Relaxed structures from a DFT study of interstitial H in amorphous In-Zn oxide (In:Zn = 1:3)

They can include metastable forms and reference structures, such as a clean host or a free molecule. Learned potentials proposed many of the starting structures, and made any amorphous part.

A periodic cell (HIn18O81Zn54, charge -1), relaxed in HSE06:
154
Lattice="12.4634 0 0 0 12.4634 0 0 0 12.4634" pbc="T T T"
O 10.448 3.424 0.041
O 10.478 6.981 0.168
O 3.3 3.706 0.284
Zn 7.615 7.778 0.385
Zn 4.285 2.058 0.786
Zn 7.177 4.799 0.796
Zn 3.983 5.478 0.782
Zn 11.037 5.054 0.87
In 10.541 9.087 0.964
O 6.129 11.834 0.977
O 0.698 1.964 1.086
Zn 8.993 2.782 1.24
Zn 2.842 8.207 1.192
O 4.817 8.816 1.168
Zn 0.749 10.426 1.238
Zn 10.005 12.119 1.232
Zn 1.587 3.887 1.256
O 0.068 8.454 1.414
O 8.919 10.394 1.385
In 4.267 10.982 1.365
O 3.253 0.484 1.549
O 2.567 6.4 1.729
O 5.665 5.631 1.839
O 5.7 2.537 1.907
Zn 6.688 0.91 1.971
O 8.742 1.024 1.98
O 8.68 4.534 2.018
O 2.447 9.984 1.975
O 11.549 11.108 2.014
O 7.778 7.588 2.244
O 11.344 5.732 2.701
In 5.694 7.645 2.758
In 9.271 6.249 2.943
O 10.159 8.311 2.949
Zn 0.337 1.698 2.985
Zn 5.442 4.066 3.018
O 1.329 3.425 3.213
In 12.156 7.781 3.425
In 8.534 9.529 3.444
Zn 3.053 0.504 3.571
Zn 2.922 6.418 3.625
O 6.48 9.539 3.628
O 4.066 11.289 3.653
O 11.04 1.132 3.86
Zn 0.177 4.807 3.879
O 6.742 0.605 3.992
O 3.856 8.175 4.043
In 8.847 0.755 4.075
O 3.866 4.794 4.081
In 2.622 9.852 4.141
In 11.659 11.484 4.051
O 1.15 0.294 4.166
Zn 5.895 11.351 4.246
O 1.136 6.51 4.332
O 0.5 9.643 4.281
O 9.354 11.23 4.494
Zn 2.729 3.34 4.684
O 6.246 3.743 4.788
O 6.107 6.931 4.796
O 8.81 5.629 4.915
O 3.723 1.61 5.076
Zn 5.727 1.877 5.101
Zn 5.478 8.805 5.295
O 11.639 4.062 5.412
Zn 5.173 5.33 5.416
O 11.327 7.326 5.368
Zn 10.875 2.273 5.469
Zn 8.007 3.925 5.466
O 8.942 2.202 5.582
O 8.742 8.772 5.72
Zn 10.55 5.568 5.754
Zn 7.759 7.078 5.782
O 6.25 10.742 6.026
Zn 0.753 0.593 6.068
Zn 0.63 6.972 6.164
O 11.885 11.529 6.152
Zn 0.442 9.908 6.312
O 1.992 3.61 6.418
O 2.398 10.026 6.421
In 8.233 10.623 6.658
Zn 0.188 3.499 7.029
O 11.849 1.687 7.101
O 5.794 1.751 7.063
In 10.355 8.205 7.112
O 4.87 8.599 7.114
In 3.767 1.244 7.349
O 4.728 5.254 7.332
O 1.996 6.665 7.429
Zn 3.008 8.382 7.416
O 7.768 3.832 7.515
O 12.408 8.526 7.505
O 8.728 0.023 7.63
O 10.329 6.158 7.586
O 1.8 0.554 7.695
Zn 8.404 1.945 7.677
O 7.428 6.831 7.676
Zn 5.342 10.451 7.733
Zn 10.722 12.019 7.662
Zn 5.472 6.945 7.918
O 9.981 10.099 7.944
In 2.65 4.726 8.013
In 5.742 3.553 8.123
Zn 2.338 11.152 8.147
Zn 8.609 5.425 8.309
O 4.156 11.798 8.448
O 7.138 10.186 8.543
O 3.724 2.901 8.631
O 0.333 4.262 8.778
Zn 0.342 1.292 8.968
Zn 0.932 7.777 8.969
Zn 11.387 5.536 9.139
Zn 7.409 8.333 9.128
Zn 7.48 11.996 9.258
O 2.74 8.436 9.387
H 1.411 10.69 9.423
O 11.407 12.393 9.461
O 8.756 2.076 9.716
O 9.22 7.987 9.675
O 5.763 7.543 9.757
O 9.64 5.066 9.938
In 9.716 9.907 10.036
O 6.225 0.639 10.098
O 2.693 4.991 10.118
O 5.771 3.945 10.198
O 12.342 6.845 10.201
Zn 4.567 12.256 10.447
Zn 9.766 0.651 10.465
Zn 3.808 3.314 10.649
Zn 2.951 6.859 10.603
O 0.755 2.073 10.748
Zn 0.96 4.143 10.665
Zn 6.844 2.239 10.802
Zn 5.986 5.811 10.76
Zn 2.278 9.908 10.813
O 8.642 11.491 10.813
Zn 9.182 3.557 10.962
Zn 9.393 6.636 11.049
Zn 11.944 11.558 11.192
O 3.738 1.374 11.365
O 4.093 10.551 11.447
In 5.132 8.692 11.475
O 11.132 9.802 11.529
O 7.147 9.176 11.696
O 4.498 6.645 11.771
O 7.589 6.146 11.851
O 2.007 8.195 11.86
O 1.23 11.375 11.997
O 10.795 0.452 12.126
Zn 11.786 2.123 12.179
O 7.677 3.152 12.232
In 0.238 7.111 12.213
In 1.939 0.862 12.276
O 0.443 4.971 12.449
Zn 7.519 10.922 12.46
